Relaxed point defects in Zn2AlO2N (Cmc21)

Each is one defect in a periodic cell, named by the atoms that it adds and removes. Nearby atoms may have rearranged, and its site needn't be the most stable one. Unless it was free, the lattice is the bulk crystal's, which may come from another functional.

Ag in place of one Al atom (AgAl11N12O24Zn24, charge +4), loosely relaxed in r2SCAN:
72
Lattice="-9.4628 0 0 -4.7314 8.2959 0 0 0 -10.3382" pbc="T T T"
O -6.206 1.804 -9.801
O -3.261 1.8 -9.797
O -7.964 4.548 -9.845
O -10.958 4.552 -9.844
O -12.751 7.326 -9.755
O -6.166 7.331 -9.759
N -4.725 4.714 -9.581
N -9.456 7.479 -9.604
Ag -9.471 1.13 -8.658
Zn -11.426 4.842 -7.98
Zn -7.501 4.83 -7.979
N -9.473 3.135 -7.89
Al -9.462 7.394 -7.759
Zn -6.209 1.755 -7.739
Zn -3.274 1.759 -7.741
Al -4.73 4.585 -7.744
Zn -12.678 7.306 -7.623
Zn -6.255 7.298 -7.63
O -7.84 0.889 -7.218
O -1.644 0.881 -7.225
O -6.208 3.694 -7.203
O -3.25 3.693 -7.207
O -8.04 6.439 -7.188
O -10.891 6.45 -7.184
N -4.74 0.757 -7.023
N -4.735 6.267 -7.028
N -9.46 3.504 -6.818
Zn -7.958 0.966 -5.252
Zn -1.5 0.969 -5.259
Al -4.732 0.858 -5.197
Al -4.731 6.387 -5.187
Zn -6.216 3.693 -5.142
Zn -3.237 3.69 -5.142
Zn -10.972 6.519 -5.131
Zn -7.947 6.519 -5.132
Al -9.46 3.659 -4.8
O -12.735 7.313 -4.656
O -6.187 7.318 -4.66
O -6.204 1.769 -4.649
O -3.257 1.766 -4.649
O -10.946 4.555 -4.621
O -7.973 4.554 -4.618
N -9.461 1.913 -4.439
N -4.725 4.712 -4.449
N -9.458 7.483 -4.428
Zn -6.202 1.773 -2.664
Zn -3.273 1.772 -2.665
Zn -12.709 7.27 -2.665
Zn -6.223 7.275 -2.666
Al -9.466 1.811 -2.607
Zn -11.069 4.577 -2.586
Zn -7.859 4.575 -2.585
Al -4.731 4.635 -2.626
Al -9.464 7.401 -2.609
O -7.995 0.947 -2.055
O -1.475 0.951 -2.052
O -6.183 3.704 -2.062
O -3.28 3.7 -2.064
O -10.936 6.488 -2.031
O -7.992 6.485 -2.035
N -9.466 3.545 -1.93
N -4.736 6.311 -1.85
N -4.738 0.778 -1.835
Zn -7.603 0.742 -0.208
Zn -1.856 0.748 -0.204
Al -9.462 4.064 -0.235
Zn -6.151 3.698 -0.088
Zn -3.299 3.695 -0.087
Zn -7.935 6.579 -0.054
Al -4.733 0.88 -0.01
Al -4.728 6.384 -0.022
Zn -10.98 6.578 -0.05

Ag in place of one Al atom (AgAl11N12O24Zn24, charge -1, atomic moments summing to 0.8 μB), loosely relaxed in r2SCAN:
72
Lattice="-9.4628 0 0 -4.7314 8.2959 0 0 0 -10.3382" pbc="T T T"
Zn -7.943 6.545 -10.335
N -9.379 2.023 -9.959
O -6.157 1.822 -9.805
O -3.252 1.801 -9.803
O -10.916 4.585 -9.849
O -7.98 4.601 -9.848
O -12.72 7.32 -9.803
O -6.182 7.345 -9.796
N -4.721 4.741 -9.612
N -9.459 7.514 -9.603
Ag -9.807 1.807 -7.942
Zn -7.949 4.534 -7.803
Zn -11.006 4.576 -7.793
Al -4.737 4.641 -7.777
Al -9.48 7.414 -7.76
Zn -6.276 1.787 -7.741
Zn -3.272 1.782 -7.733
Zn -12.708 7.336 -7.73
Zn -6.266 7.278 -7.717
O -6.199 3.745 -7.225
O -3.281 3.733 -7.226
O -10.939 6.491 -7.221
O -8.04 6.46 -7.225
O -7.815 0.84 -7.124
N -4.778 0.792 -7.014
N -9.481 3.733 -7.007
N -4.739 6.302 -7.014
O -1.872 0.699 -6.916
Al -4.748 0.892 -5.189
Zn -7.981 0.982 -5.212
Al -9.471 3.647 -5.184
Zn -6.239 3.734 -5.186
Zn -3.228 3.729 -5.185
Al -4.735 6.401 -5.178
Zn -10.978 6.524 -5.193
Zn -7.957 6.522 -5.2
Zn -1.523 0.957 -5.052
O -10.945 4.569 -4.653
O -7.993 4.566 -4.658
O -6.198 1.81 -4.608
O -3.313 1.817 -4.581
O -12.741 7.3 -4.607
O -6.197 7.27 -4.575
N -9.461 1.977 -4.421
N -4.73 4.721 -4.436
N -9.464 7.504 -4.437
Zn -6.229 1.809 -2.599
Zn -3.241 1.82 -2.577
Al -9.447 1.918 -2.584
Zn -11 4.605 -2.638
Zn -7.924 4.605 -2.645
Al -4.729 4.66 -2.605
Zn -12.703 7.349 -2.595
Zn -6.232 7.337 -2.57
Al -9.464 7.43 -2.605
O -7.978 0.988 -2.073
O -1.471 0.999 -2.071
N -9.462 3.652 -1.954
O -6.195 3.76 -2.047
O -3.265 3.761 -2.04
O -10.936 6.536 -2.048
O -7.995 6.532 -2.041
N -4.734 0.808 -1.844
N -4.73 6.335 -1.844
Al -9.441 3.744 -0.128
Zn -7.86 0.948 -0.011
Al -4.716 0.895 -0.011
Zn -1.503 0.99 -0.024
Zn -6.231 3.749 -0.013
Zn -3.21 3.746 -0.001
Al -4.723 6.425 -0.011
Zn -10.966 6.53 -0.012

Ag in place of one Al atom (AgAl11N12O24Zn24, charge +1, atomic moments summing to 2.5 μB), relaxed in r2SCAN:
72
Lattice="-9.4628 0 0 -4.7314 8.2959 0 0 0 -10.3382" pbc="T T T"
N -9.467 1.953 -9.897
O -6.199 1.806 -9.808
O -3.281 1.801 -9.806
O -10.937 4.566 -9.817
O -8.005 4.566 -9.815
O -12.735 7.322 -9.793
O -6.206 7.327 -9.796
N -4.737 4.741 -9.604
N -9.469 7.507 -9.606
Zn -6.189 1.841 -7.788
Zn -3.305 1.841 -7.789
Ag -9.466 1.878 -7.788
Zn -11.04 4.591 -7.799
Zn -7.906 4.595 -7.796
Al -4.742 4.669 -7.773
Zn -12.681 7.294 -7.75
Zn -6.267 7.304 -7.753
Al -9.471 7.391 -7.777
O -6.201 3.748 -7.217
O -3.281 3.748 -7.221
O -10.929 6.484 -7.212
O -8.017 6.49 -7.214
O -7.716 0.853 -7.131
O -1.77 0.869 -7.132
N -4.744 0.788 -7.014
N -9.474 3.813 -6.964
N -4.746 6.345 -7.024
Al -4.739 0.886 -5.16
Zn -6.241 3.743 -5.162
Zn -3.236 3.74 -5.163
Al -4.741 6.42 -5.182
Zn -10.983 6.51 -5.165
Zn -7.957 6.512 -5.172
Zn -7.929 0.96 -5.135
Zn -1.542 0.964 -5.141
Al -9.471 3.682 -5.109
O -6.189 1.811 -4.62
O -3.286 1.807 -4.617
O -10.952 4.569 -4.614
O -7.99 4.569 -4.612
O -12.737 7.313 -4.617
O -6.206 7.318 -4.621
N -9.467 1.962 -4.48
N -4.736 4.739 -4.442
N -9.469 7.496 -4.442
Zn -6.24 1.807 -2.587
Zn -3.248 1.807 -2.588
Al -9.473 1.877 -2.629
Zn -11.008 4.581 -2.584
Zn -7.933 4.579 -2.583
Al -4.74 4.656 -2.607
Zn -12.701 7.317 -2.589
Zn -6.252 7.317 -2.592
Al -9.473 7.414 -2.607
O -8.001 0.975 -2.082
O -1.483 0.978 -2.079
O -6.201 3.746 -2.042
O -3.279 3.744 -2.045
O -10.939 6.512 -2.042
O -8.009 6.508 -2.043
N -4.745 0.798 -1.86
N -9.473 3.578 -1.91
N -4.746 6.333 -1.852
Zn -7.895 0.927 -0.059
Zn -1.58 0.93 -0.058
Al -9.47 3.726 -0.088
Al -4.741 0.884 -0.032
Zn -3.243 3.75 -0.02
Zn -6.235 3.754 -0.02
Al -4.74 6.419 -0.02
Zn -10.976 6.523 -0.018
Zn -7.961 6.525 -0.016

Ag in place of one Al atom (AgAl11N12O24Zn24, charge +3, atomic moments summing to 0.8 μB), loosely relaxed in r2SCAN:
72
Lattice="-9.4628 0 0 -4.7314 8.2959 0 0 0 -10.3382" pbc="T T T"
O -10.944 4.485 -9.969
O -8.013 4.474 -9.965
O -6.19 1.746 -9.834
O -3.276 1.748 -9.827
O -12.727 7.275 -9.804
O -6.195 7.292 -9.808
N -4.74 4.696 -9.597
N -9.463 7.455 -9.622
Ag -9.405 1.645 -8.631
Zn -11.385 4.812 -8.109
Zn -7.551 4.811 -8.112
Zn -6.221 1.785 -7.805
Zn -3.26 1.789 -7.814
Al -4.736 4.62 -7.759
Al -9.462 7.351 -7.797
Zn -12.716 7.349 -7.736
Zn -6.213 7.356 -7.745
N -9.479 3.687 -7.509
O -7.827 0.915 -7.202
O -1.635 0.939 -7.24
O -6.227 3.716 -7.239
O -3.246 3.717 -7.24
O -10.925 6.444 -7.237
O -8.002 6.444 -7.238
N -4.738 6.305 -7.05
N -4.733 0.761 -7.049
N -9.471 3.642 -6.377
Zn -1.488 0.952 -5.266
Al -4.724 0.844 -5.186
Zn -7.95 0.939 -5.238
Zn -6.247 3.692 -5.163
Zn -3.215 3.69 -5.16
Al -4.733 6.385 -5.207
Zn -10.986 6.462 -5.173
Zn -7.929 6.467 -5.173
O -6.198 1.756 -4.675
O -3.248 1.752 -4.673
O -12.728 7.285 -4.663
O -6.193 7.301 -4.664
O -10.974 4.548 -4.522
O -7.95 4.547 -4.523
N -4.73 4.695 -4.486
N -9.459 7.447 -4.489
N -9.456 1.837 -4.409
Al -9.462 3.645 -4.376
Zn -6.23 1.737 -2.655
Zn -3.232 1.729 -2.65
Al -4.735 4.606 -2.656
Zn -12.709 7.258 -2.654
Al -9.465 7.389 -2.656
Al -9.467 1.709 -2.584
Zn -6.227 7.279 -2.648
Zn -11.122 4.609 -2.472
Zn -7.815 4.61 -2.469
N -9.468 3.528 -2.09
O -6.167 3.667 -2.069
O -3.306 3.662 -2.072
O -10.934 6.507 -2.063
O -7.996 6.506 -2.067
O -7.977 0.905 -2.039
O -1.486 0.914 -2.012
N -4.737 0.758 -1.894
N -4.74 6.275 -1.875
Al -9.481 3.63 -0.222
Al -4.727 0.829 -0.07
Zn -7.858 0.862 -0.092
Zn -3.317 3.647 -0.083
Zn -6.166 3.65 -0.082
Zn -10.969 6.538 -0.077
Zn -7.947 6.562 -0.084
Zn -1.55 0.922 -0.044
Al -4.738 6.374 -0.041

Cr in place of one Al atom (Al11CrN12O24Zn24, charge +3), loosely relaxed in r2SCAN:
72
Lattice="-9.4628 0 0 -4.7314 8.2959 0 0 0 -10.3382" pbc="T T T"
O -6.213 1.8 -9.788
O -3.249 1.797 -9.785
O -7.994 4.549 -9.795
O -10.925 4.551 -9.791
O -12.737 7.35 -9.775
O -6.185 7.352 -9.781
N -4.726 4.745 -9.594
N -9.46 7.496 -9.61
N -9.457 2.003 -9.51
Zn -6.162 1.839 -7.779
Zn -3.31 1.838 -7.777
Cr -9.462 1.905 -7.81
Zn -11.061 4.609 -7.809
Zn -7.859 4.606 -7.815
Al -4.728 4.653 -7.762
Zn -12.667 7.249 -7.77
Zn -6.266 7.233 -7.781
Al -9.464 7.398 -7.782
O -8.05 1.043 -7.281
O -1.409 1.055 -7.277
O -6.205 3.74 -7.208
O -3.251 3.737 -7.209
O -10.921 6.477 -7.211
O -8.014 6.473 -7.214
N -9.464 3.471 -7.125
N -4.736 0.781 -7.023
N -4.734 6.35 -7.021
Al -4.731 0.867 -5.176
Al -4.731 6.417 -5.178
Al -9.461 3.616 -5.143
Zn -6.214 3.728 -5.145
Zn -3.242 3.725 -5.143
Zn -10.959 6.493 -5.144
Zn -7.963 6.491 -5.146
Zn -7.913 0.938 -5.043
Zn -1.545 0.939 -5.049
O -10.918 4.527 -4.703
O -8.004 4.525 -4.703
O -6.193 1.787 -4.638
O -3.267 1.782 -4.634
O -12.719 7.314 -4.634
O -6.206 7.317 -4.639
N -9.46 1.935 -4.46
N -4.727 4.74 -4.44
N -9.459 7.488 -4.436
Zn -6.219 1.811 -2.579
Zn -3.246 1.807 -2.579
Al -9.463 1.872 -2.606
Zn -10.987 4.558 -2.612
Zn -7.943 4.556 -2.613
Al -4.73 4.655 -2.606
Zn -12.681 7.303 -2.58
Zn -6.248 7.303 -2.581
Al -9.463 7.405 -2.602
O -3.261 3.743 -2.051
O -8.002 0.98 -2.026
O -1.46 0.982 -2.022
O -6.202 3.747 -2.049
O -10.929 6.487 -2.045
O -7.999 6.483 -2.049
N -4.735 0.793 -1.852
N -9.466 3.555 -1.872
N -4.734 6.335 -1.85
Zn -7.867 0.917 -0.055
Zn -1.593 0.92 -0.053
Al -9.46 3.749 -0.069
Al -4.731 0.88 -0.024
Zn -6.208 3.752 -0.034
Zn -3.243 3.752 -0.033
Al -4.729 6.418 -0.022
Zn -10.967 6.523 -0.028
Zn -7.956 6.523 -0.031

Cr in place of one Al atom (Al11CrN12O24Zn24, charge +1, atomic moments summing to 1.8 μB), loosely relaxed in r2SCAN:
72
Lattice="-9.4628 0 0 -4.7314 8.2959 0 0 0 -10.3382" pbc="T T T"
O -6.197 1.803 -9.802
O -3.262 1.799 -9.801
O -10.927 4.564 -9.805
O -7.995 4.564 -9.803
O -12.732 7.334 -9.793
O -6.191 7.339 -9.798
N -9.457 1.981 -9.6
N -4.728 4.74 -9.607
N -9.46 7.502 -9.613
Zn -6.203 1.812 -7.768
Zn -3.262 1.808 -7.769
Cr -9.459 1.881 -7.769
Zn -11.009 4.572 -7.782
Zn -7.918 4.574 -7.782
Al -4.731 4.653 -7.773
Zn -12.677 7.295 -7.759
Zn -6.25 7.293 -7.765
Al -9.464 7.405 -7.781
O -7.958 0.969 -7.218
O -1.501 0.978 -7.217
O -6.198 3.742 -7.218
O -3.265 3.737 -7.221
O -10.924 6.485 -7.219
O -8.005 6.489 -7.223
N -9.465 3.564 -7.057
N -4.734 0.788 -7.024
N -4.734 6.337 -7.025
Al -4.73 0.877 -5.185
Al -9.462 3.635 -5.171
Zn -6.226 3.733 -5.169
Zn -3.229 3.73 -5.171
Al -4.73 6.412 -5.186
Zn -10.965 6.497 -5.169
Zn -7.955 6.497 -5.171
Zn -7.927 0.951 -5.125
Zn -1.527 0.956 -5.132
O -10.923 4.544 -4.658
O -7.999 4.543 -4.656
O -6.191 1.792 -4.631
O -3.267 1.788 -4.629
O -12.723 7.313 -4.63
O -6.199 7.317 -4.636
N -9.458 1.951 -4.457
N -4.726 4.732 -4.444
N -9.459 7.491 -4.446
Zn -6.237 1.795 -2.581
Zn -3.232 1.792 -2.582
Al -9.462 1.871 -2.613
Zn -10.978 4.553 -2.593
Zn -7.954 4.553 -2.593
Al -4.732 4.647 -2.608
Zn -12.686 7.312 -2.581
Zn -6.247 7.314 -2.584
Al -9.464 7.407 -2.61
O -6.2 3.74 -2.05
O -3.266 3.736 -2.053
O -10.928 6.494 -2.051
O -8.001 6.492 -2.054
O -8.001 0.97 -2.04
O -1.463 0.973 -2.039
N -4.736 0.792 -1.858
N -9.467 3.55 -1.862
N -4.737 6.328 -1.856
Al -4.731 0.886 -0.025
Zn -7.923 0.959 -0.018
Zn -1.531 0.964 -0.019
Al -9.461 3.69 -0.036
Zn -6.228 3.75 -0.018
Zn -3.23 3.749 -0.019
Al -4.731 6.418 -0.022
Zn -10.969 6.518 -0.018
Zn -7.952 6.519 -0.019

Cr in place of one Al atom (Al11CrN12O24Zn24, charge -1, atomic moments summing to 2.1 μB), loosely relaxed in r2SCAN:
72
Lattice="-9.4628 0 0 -4.7314 8.2959 0 0 0 -10.3382" pbc="T T T"
O -6.184 1.807 -9.808
O -3.263 1.795 -9.801
O -10.919 4.569 -9.827
O -7.988 4.575 -9.826
O -12.732 7.331 -9.797
O -6.185 7.334 -9.801
N -9.431 2 -9.646
N -4.72 4.739 -9.606
N -9.46 7.505 -9.606
Zn -6.225 1.812 -7.766
Zn -3.259 1.787 -7.752
Cr -9.478 1.871 -7.76
Zn -10.988 4.562 -7.792
Zn -7.929 4.566 -7.794
Al -4.724 4.649 -7.775
Zn -12.681 7.309 -7.752
Al -9.468 7.411 -7.772
Zn -6.259 7.292 -7.748
O -7.927 0.943 -7.208
O -6.189 3.747 -7.22
O -3.266 3.732 -7.224
O -10.927 6.487 -7.223
O -8.019 6.486 -7.218
O -1.608 0.879 -7.145
N -4.758 0.788 -7.015
N -9.451 3.612 -7.043
N -4.731 6.324 -7.02
Al -4.741 0.877 -5.183
Zn -7.941 0.961 -5.165
Al -9.462 3.648 -5.188
Zn -6.235 3.737 -5.176
Zn -3.219 3.723 -5.179
Al -4.731 6.404 -5.184
Zn -10.971 6.502 -5.18
Zn -7.952 6.501 -5.182
Zn -1.537 0.944 -5.141
O -10.926 4.555 -4.652
O -6.197 1.796 -4.625
O -3.287 1.789 -4.611
O -7.999 4.548 -4.639
O -12.732 7.312 -4.627
O -6.194 7.299 -4.61
N -9.468 1.959 -4.465
N -4.721 4.725 -4.441
N -9.462 7.493 -4.44
Zn -6.237 1.792 -2.584
Zn -3.224 1.787 -2.578
Al -9.46 1.884 -2.623
Zn -10.979 4.56 -2.604
Zn -7.942 4.56 -2.597
Al -4.725 4.646 -2.608
Zn -12.686 7.317 -2.586
Zn -6.239 7.316 -2.577
Al -9.461 7.411 -2.607
O -8.001 0.972 -2.061
O -6.188 3.74 -2.052
O -3.264 3.734 -2.052
O -10.924 6.503 -2.052
O -7.999 6.501 -2.051
O -1.452 0.978 -2.043
N -4.733 0.791 -1.851
N -9.463 3.566 -1.881
N -4.728 6.322 -1.851
Al -9.449 3.684 -0.053
Al -4.727 0.885 -0.019
Zn -7.925 0.972 -0.019
Zn -1.504 0.98 -0.001
Zn -6.228 3.75 -0.015
Zn -3.218 3.743 -0.014
Al -4.727 6.416 -0.018
Zn -10.97 6.519 -0.015
Zn -7.947 6.524 -0.014

Cr in place of one Al atom (Al11CrN12O24Zn24, atomic moments summing to 2.6 μB), relaxed in r2SCAN:
72
Lattice="-9.4628 0 0 -4.7314 8.2959 0 0 0 -10.3382" pbc="T T T"
Zn -1.499 0.98 -10.336
O -6.187 1.807 -9.81
O -3.259 1.796 -9.801
O -10.922 4.568 -9.826
O -7.984 4.575 -9.827
O -12.727 7.332 -9.799
O -6.189 7.334 -9.802
N -9.429 1.997 -9.647
N -4.719 4.738 -9.61
N -9.459 7.504 -9.608
Zn -6.223 1.813 -7.765
Zn -3.262 1.786 -7.751
Cr -9.467 1.863 -7.754
Zn -10.986 4.561 -7.789
Zn -7.934 4.564 -7.794
Al -4.725 4.65 -7.776
Zn -12.681 7.308 -7.75
Al -9.468 7.409 -7.772
Zn -6.26 7.295 -7.746
O -7.915 0.938 -7.203
O -6.193 3.748 -7.222
O -3.264 3.732 -7.226
O -10.93 6.486 -7.223
O -8.016 6.485 -7.219
O -1.615 0.879 -7.145
N -4.759 0.789 -7.016
N -9.453 3.612 -7.044
N -4.733 6.326 -7.022
Al -4.74 0.879 -5.183
Zn -7.94 0.959 -5.159
Al -9.463 3.648 -5.189
Zn -6.233 3.736 -5.178
Zn -3.221 3.722 -5.18
Al -4.731 6.407 -5.185
Zn -10.967 6.5 -5.18
Zn -7.954 6.499 -5.182
Zn -1.535 0.945 -5.143
O -6.199 1.797 -4.624
O -3.283 1.79 -4.611
O -7.995 4.548 -4.639
O -10.929 4.554 -4.649
O -12.727 7.311 -4.626
O -6.197 7.3 -4.611
N -9.467 1.957 -4.466
N -4.721 4.724 -4.444
N -9.461 7.491 -4.441
Zn -6.235 1.796 -2.584
Zn -3.227 1.789 -2.578
Al -9.461 1.883 -2.621
Zn -10.98 4.561 -2.602
Zn -7.947 4.561 -2.598
Al -4.726 4.646 -2.609
Zn -12.689 7.318 -2.586
Zn -6.24 7.318 -2.577
Al -9.462 7.411 -2.607
O -7.997 0.973 -2.062
O -6.193 3.742 -2.052
O -3.263 3.735 -2.052
O -10.929 6.504 -2.05
O -7.998 6.502 -2.051
O -1.458 0.978 -2.042
N -4.735 0.793 -1.852
N -9.465 3.568 -1.883
N -4.731 6.324 -1.853
Al -9.449 3.683 -0.052
Al -4.726 0.887 -0.019
Zn -7.926 0.973 -0.019
Zn -6.225 3.75 -0.016
Zn -3.219 3.742 -0.014
Al -4.727 6.419 -0.018
Zn -10.967 6.519 -0.014
Zn -7.949 6.524 -0.013

Cr in place of one Al atom (Al11CrN12O24Zn24, charge +2, atomic moments summing to 0.9 μB), loosely relaxed in r2SCAN:
72
Lattice="-9.4628 0 0 -4.7314 8.2959 0 0 0 -10.3382" pbc="T T T"
O -6.211 1.801 -9.799
O -3.251 1.797 -9.796
O -10.927 4.559 -9.805
O -7.996 4.56 -9.794
O -12.737 7.339 -9.781
O -6.188 7.339 -9.782
N -9.459 1.989 -9.561
N -4.727 4.737 -9.598
N -9.461 7.5 -9.612
Zn -6.191 1.828 -7.77
Zn -3.27 1.823 -7.769
Cr -9.46 1.925 -7.812
Zn -11.03 4.599 -7.803
Zn -7.896 4.599 -7.796
Al -4.73 4.654 -7.766
Zn -12.68 7.291 -7.757
Zn -6.251 7.28 -7.764
Al -9.465 7.409 -7.781
O -8.003 1.021 -7.269
O -1.451 1.036 -7.249
O -6.211 3.748 -7.212
O -3.252 3.743 -7.217
O -10.925 6.487 -7.217
O -8.009 6.486 -7.217
N -9.475 3.513 -7.071
N -4.733 0.792 -7.026
N -4.735 6.343 -7.022
Al -4.73 0.871 -5.182
Zn -6.219 3.728 -5.157
Zn -3.234 3.724 -5.159
Al -4.731 6.41 -5.182
Zn -10.96 6.491 -5.157
Zn -7.959 6.492 -5.157
Zn -7.925 0.94 -5.103
Zn -1.531 0.94 -5.104
Al -9.461 3.618 -5.146
O -10.92 4.533 -4.676
O -8.001 4.531 -4.676
O -6.197 1.785 -4.639
O -3.262 1.78 -4.634
O -12.72 7.312 -4.635
O -6.203 7.314 -4.636
N -9.458 1.934 -4.456
N -4.725 4.732 -4.44
N -9.459 7.488 -4.442
Zn -6.229 1.801 -2.583
Zn -3.236 1.794 -2.582
Al -9.463 1.866 -2.609
Zn -10.982 4.553 -2.598
Zn -7.947 4.554 -2.601
Al -4.73 4.648 -2.605
Zn -12.684 7.305 -2.584
Zn -6.247 7.306 -2.583
Al -9.464 7.406 -2.607
O -3.262 3.735 -2.052
O -8 6.487 -2.051
O -8.002 0.972 -2.026
O -1.46 0.974 -2.023
O -6.201 3.74 -2.049
O -10.929 6.49 -2.049
N -4.736 0.792 -1.855
N -9.464 3.547 -1.865
N -4.735 6.33 -1.851
Al -9.459 3.724 -0.052
Zn -7.895 0.927 -0.036
Al -4.731 0.884 -0.024
Zn -1.557 0.932 -0.03
Zn -3.238 3.748 -0.025
Zn -6.22 3.751 -0.024
Al -4.731 6.412 -0.019
Zn -10.969 6.522 -0.024
Zn -7.954 6.523 -0.024
